Relaxed crystal structures

CaNb2O3(PO4)2 (C2/c), relaxed in r2SCAN:
{"group": "C2/c", "cell": {"a": 14.952, "b": 10.811, "c": 5.231, "beta": 93.71}, "sites": [["Ca", "4e", 0, 0.106, 0.25], ["Nb", "8f", 0.1246, 0.3804, 0.2377], ["P", "8f", 0.1476, 0.167, 0.7451], ["O", "4e", 0, 0.3328, 0.25], ["O", "8f", 0.0842, 0.0688, 0.6342], ["O", "8f", 0.1118, 0.4751, 0.9266], ["O", "8f", 0.119, 0.2141, 0.006], ["O", "8f", 0.1495, 0.2751, 0.5525], ["O", "8f", 0.2439, 0.1156, 0.7861]]}

CaNb2O4 (Pbcm), relaxed in r2SCAN:
{"group": "Pbcm", "cell": {"a": 5.844, "b": 5.09, "c": 11.842}, "sites": [["Ca", "4c", 0.185, 0.25, 0], ["Nb", "4d", 0.1272, 0.5995, 0.25], ["Nb", "4d", 0.6246, 0.5954, 0.25], ["O", "8e", 0.1179, 0.9316, 0.1369], ["O", "8e", 0.6225, 0.93, 0.1426]]}

CaNb2S4 (Pbcm), relaxed in r2SCAN:
{"group": "Pbcm", "cell": {"a": 6.754, "b": 5.9, "c": 13.987}, "sites": [["Ca", "4c", 0.1692, 0.25, 0], ["Nb", "4d", 0.1283, 0.5918, 0.25], ["Nb", "4d", 0.6299, 0.6, 0.25], ["S", "8e", 0.121, 0.9213, 0.1372], ["S", "8e", 0.6163, 0.9352, 0.14]]}

Ca2Nb3O6I (P-3c1), relaxed in r2SCAN:
{"group": "P-3c1", "cell": {"a": 5.044, "c": 19.373}, "sites": [["Ca", "4d", "1/3", "2/3", 0.1075], ["Nb", "6f", 0.3313, 0, 0.25], ["O", "12g", 0.6617, -0.0031, 0.1826], ["I", "2b", 0, 0, 0]]}

BaCaNb4O8 (P21/m), relaxed in r2SCAN:
{"group": "P2_1/m", "cell": {"a": 5.089, "b": 5.875, "c": 12.572, "beta": 89.78}, "sites": [["Ca", "2e", 0.1911, 0.25, 0.996], ["Ba", "2e", 0.7913, 0.25, 0.4964], ["Nb", "4f", 0.6537, 0.0005, 0.236], ["Nb", "2e", 0.1544, 0.25, 0.2392], ["Nb", "2e", 0.1581, 0.75, 0.2336], ["O", "2e", 0.4827, 0.25, 0.1359], ["O", "2e", 0.4908, 0.75, 0.3369], ["O", "2e", 0.4822, 0.25, 0.3402], ["O", "2e", 0.4932, 0.75, 0.1328], ["O", "4f", 0.991, 0.0038, 0.1303], ["O", "4f", 0.9885, 0.995, 0.3403]]}

BaCaNb4O8 (P2/c), no spin, relaxed in r2SCAN:
{"group": "P2/c", "cell": {"a": 12.568, "b": 5.867, "c": 5.111, "beta": 91.6}, "sites": [["Ca", "2e", 0, 0.1836, 0.25], ["Ba", "2f", 0.5, 0.2254, 0.25], ["Nb", "4g", 0.2355, 0.1269, 0.614], ["Nb", "4g", 0.2347, 0.6252, 0.6121], ["O", "4g", 0.1287, 0.1173, 0.9391], ["O", "4g", 0.134, 0.623, 0.9398], ["O", "4g", 0.339, 0.1206, 0.9495], ["O", "4g", 0.3375, 0.6177, 0.9573]]}

BaCaNb4O8 (P2/c), relaxed in r2SCAN:
{"group": "P2/c", "cell": {"a": 12.568, "b": 5.867, "c": 5.111, "beta": 91.6}, "sites": [["Ca", "2e", 0, 0.1836, 0.25], ["Ba", "2f", 0.5, 0.2254, 0.25], ["Nb", "4g", 0.2355, 0.1269, 0.614], ["Nb", "4g", 0.2347, 0.6252, 0.6121], ["O", "4g", 0.1287, 0.1173, 0.9391], ["O", "4g", 0.134, 0.623, 0.9398], ["O", "4g", 0.339, 0.1206, 0.9495], ["O", "4g", 0.3375, 0.6177, 0.9573]]}

BaCaNb4O8 (P-1), relaxed in r2SCAN:
{"group": "P-1", "cell": {"a": 5.106, "b": 5.876, "c": 12.645, "alpha": 96.79, "beta": 92.79, "gamma": 89.98}, "sites": [["Ca", "2i", 0.2512, 0.8164, 0], ["Ba", "2i", 0.7899, 0.2481, 0.4954], ["Nb", "2i", 0.6255, 0.9311, 0.2352], ["Nb", "2i", 0.6233, 0.4338, 0.2361], ["Nb", "2i", 0.1259, 0.184, 0.2359], ["Nb", "2i", 0.1242, 0.6823, 0.2347], ["O", "2i", 0.4452, 0.1493, 0.1288], ["O", "2i", 0.447, 0.6544, 0.1339], ["O", "2i", 0.9455, 0.9132, 0.1286], ["O", "2i", 0.945, 0.4083, 0.1351], ["O", "2i", 0.4729, 0.7092, 0.3374], ["O", "2i", 0.4652, 0.2078, 0.3377], ["O", "2i", 0.973, 0.957, 0.3396], ["O", "2i", 0.9718, 0.4625, 0.3407]]}

BaCaNb4O8 (Pma2), relaxed in r2SCAN:
{"group": "Pma2", "cell": {"a": 5.875, "b": 25.146, "c": 5.089}, "sites": [["Ca", "2c", 0.25, 0.1199, 0.191], ["Ca", "2c", 0.25, 0.8839, 0.8089], ["Ba", "2c", 0.25, 0.6338, 0.2041], ["Ba", "2c", 0.25, 0.3699, 0.7864], ["Nb", "2a", 0, 0, 0.6556], ["Nb", "2c", 0.25, 0.9982, 0.1595], ["Nb", "4d", 0.9996, 0.236, 0.344], ["Nb", "2c", 0.25, 0.7623, 0.8433], ["Nb", "2c", 0.25, 0.2348, 0.8396], ["Nb", "2b", 0, 0.5, 0.6474], ["Nb", "2c", 0.25, 0.499, 0.1486], ["O", "2c", 0.25, 0.0502, 0.4852], ["O", "2c", 0.25, 0.9482, 0.4942], ["O", "4d", 0.0044, 0.0529, 0.9923], ["O", "2c", 0.25, 0.814, 0.5159], ["O", "2c", 0.25, 0.2865, 0.506], ["O", "2c", 0.25, 0.7119, 0.5146], ["O", "2c", 0.25, 0.1844, 0.5054], ["O", "4d", 0.9962, 0.1832, 0.0078], ["O", "4d", 0.0051, 0.2882, 0.0083], ["O", "2c", 0.25, 0.5503, 0.4838], ["O", "2c", 0.25, 0.4482, 0.4768], ["O", "4d", 0.9956, 0.4478, 0.9826]]}
